Relaxed structures: Cu3BiTe4

In Cu3BiTe4, a fraction x of the Bi atoms was replaced by Sb. Every composition used one cell of 16 atoms with 2 of these sites, and the atoms and the lattice relaxed.

Cu6BiSbTe8 (Amm2), relaxed in r2SCAN (GPAW) (doubtful: the k-mesh, or the interpolation on it, may be too coarse):
{"group": "Amm2", "cell": {"a": 8.609, "b": 8.634, "c": 12.147}, "sites": [["Bi", "2b", 0.5, 0, 0.5], ["Cu", "2a", 0, 0, 0.4994], ["Cu", "2b", 0.5, 0, 0.0005], ["Cu", "8f", 0.2483, 0.2497, 0.7499], ["Sb", "2a", 0, 0, 0.9994], ["Te", "4c", 0.2207, 0, 0.6387], ["Te", "4c", 0.2685, 0, 0.1359], ["Te", "4d", 0, 0.228, 0.3659], ["Te", "4e", 0.5, 0.2227, 0.8601]]}
